Relaxed structures: P-3m1 PtS2(0001) on P63/mmc InSe(0001)

4 cells of PtS2(0001) on 3 of InSe(0001), with [2-1-10] along [1-100]; the film is strained by −2.0% and −2.0% in the plane and +3.0% along its normal. The learned potential PET-MAD placed the film on the substrate, for up to three pairs of terminations. DFT then relaxed up to 6 Å on each side of the interface, with the rest of the substrate held and the rest of the film rigid, and the same atoms of each slab alone.

The interface (18 In, 20 Pt, 40 S and 18 Se atoms), relaxed in r2SCAN+rVV10:
96
Lattice="0 6.9726 0 -6.0385 -3.4863 0 0 0 64" pbc="T T F"
Se -6.032 -1.156 7.53
Se -2.006 -1.156 7.53
Se -4.019 2.33 7.53
In -4.02 -2.317 8.8
In -6.033 1.17 8.8
In -2.007 1.17 8.8
In -4.026 -2.324 11.598
In -2.013 1.162 11.598
In 0 4.648 11.598
Se -2.013 -1.162 12.865
Se -4.026 2.324 12.865
Se 0 2.324 12.865
Se -4.026 -2.324 15.994
Se -2.013 1.162 15.994
Se 0 4.648 15.994
In -2.013 -1.162 17.262
In -4.026 2.324 17.262
In 0 2.324 17.262
In -2.013 -1.162 20.053
In -4.026 2.324 20.053
In 0 2.324 20.053
Se -4.026 -2.324 21.32
Se -2.013 1.162 21.32
Se 0 4.648 21.32
Se -2.013 -1.162 24.45
Se -4.026 2.324 24.45
Se 0 2.324 24.45
In -4.028 -2.325 25.713
In -2.011 1.164 25.703
In 0 4.647 25.714
In -4.036 -2.329 28.497
In -2.008 1.17 28.476
In 0 4.639 28.499
Se -2.021 -1.147 29.732
Se -4.017 2.309 29.752
Se -0.005 2.318 29.77
S -4.533 -0.163 33.017
S -1.525 1.573 33.02
S -4.545 3.336 33.027
S -1.512 5.054 33.032
Pt -5.547 -1.904 34.296
Pt -2.524 -0.168 34.295
Pt -5.542 1.579 34.296
Pt -2.527 3.319 34.297
S -3.534 -1.909 35.553
S -0.511 -0.163 35.553
S -3.529 1.574 35.553
S -0.515 3.327 35.554
S -4.538 -0.161 38.304
S -1.518 1.582 38.304
S -4.538 3.325 38.304
S -1.518 5.068 38.304
Pt -5.545 -1.903 39.571
Pt -2.526 -0.16 39.571
Pt -5.545 1.583 39.571
Pt -2.526 3.326 39.571
S -3.533 -1.902 40.838
S -0.513 -0.159 40.838
S -3.533 1.584 40.838
S -0.513 3.327 40.838
S -4.538 -0.161 43.549
S -1.518 1.582 43.549
S -4.538 3.325 43.549
S -1.518 5.068 43.549
Pt -5.545 -1.903 44.816
Pt -2.526 -0.16 44.816
Pt -5.545 1.583 44.816
Pt -2.526 3.326 44.816
S -3.533 -1.902 46.083
S -0.513 -0.159 46.083
S -3.533 1.584 46.083
S -0.513 3.327 46.083
S -4.538 -0.161 48.795
S -1.518 1.582 48.795
S -4.538 3.325 48.795
S -1.518 5.068 48.795
Pt -5.545 -1.903 50.062
Pt -2.526 -0.16 50.062
Pt -5.545 1.583 50.062
Pt -2.526 3.326 50.062
S -3.533 -1.902 51.329
S -0.513 -0.159 51.329
S -3.533 1.584 51.329
S -0.513 3.327 51.329
S -4.54 -0.166 54.015
S -1.521 1.577 54.015
S -4.54 3.32 54.015
S -1.521 5.064 54.015
Pt -5.547 -1.91 55.269
Pt -2.527 -0.167 55.269
Pt -5.547 1.576 55.269
Pt -2.527 3.319 55.269
S -3.534 -1.909 56.547
S -0.515 -0.166 56.547
S -3.534 1.577 56.547
S -0.515 3.32 56.547

The strained slab of P-3m1 PtS2(0001) alone (20 Pt and 40 S atoms), relaxed in r2SCAN+rVV10:
60
Lattice="0 6.9726 0 -6.0385 -3.4863 0 0 0 38.4" pbc="T T F"
S -4.538 -0.161 7.471
S -1.519 1.582 7.471
S -4.538 3.326 7.472
S -1.519 5.069 7.471
Pt -5.545 -1.904 8.749
Pt -2.525 -0.162 8.749
Pt -5.545 1.581 8.749
Pt -2.525 3.324 8.747
S -3.532 -1.904 10.003
S -0.512 -0.161 10.004
S -3.532 1.582 10.003
S -0.513 3.326 10.004
S -4.536 -0.155 12.686
S -1.517 1.589 12.686
S -4.536 3.332 12.686
S -1.517 5.075 12.686
Pt -5.544 -1.896 13.953
Pt -2.525 -0.153 13.953
Pt -5.544 1.59 13.953
Pt -2.525 3.333 13.953
S -3.531 -1.895 15.22
S -0.512 -0.152 15.22
S -3.531 1.591 15.22
S -0.512 3.334 15.22
S -4.536 -0.155 17.932
S -1.517 1.589 17.932
S -4.536 3.332 17.932
S -1.517 5.075 17.932
Pt -5.544 -1.896 19.199
Pt -2.525 -0.153 19.199
Pt -5.544 1.59 19.199
Pt -2.525 3.333 19.199
S -3.531 -1.895 20.466
S -0.512 -0.152 20.466
S -3.531 1.591 20.466
S -0.512 3.334 20.466
S -4.536 -0.155 23.177
S -1.517 1.589 23.177
S -4.536 3.332 23.177
S -1.517 5.075 23.177
Pt -5.544 -1.896 24.444
Pt -2.525 -0.153 24.444
Pt -5.544 1.59 24.444
Pt -2.525 3.333 24.444
S -3.531 -1.895 25.711
S -0.512 -0.152 25.711
S -3.531 1.591 25.711
S -0.512 3.334 25.711
S -4.538 -0.159 28.397
S -1.519 1.584 28.397
S -4.538 3.327 28.397
S -1.519 5.071 28.397
Pt -5.545 -1.903 29.652
Pt -2.526 -0.16 29.652
Pt -5.545 1.583 29.652
Pt -2.526 3.326 29.652
S -3.533 -1.902 30.929
S -0.513 -0.159 30.929
S -3.533 1.584 30.929
S -0.513 3.327 30.929
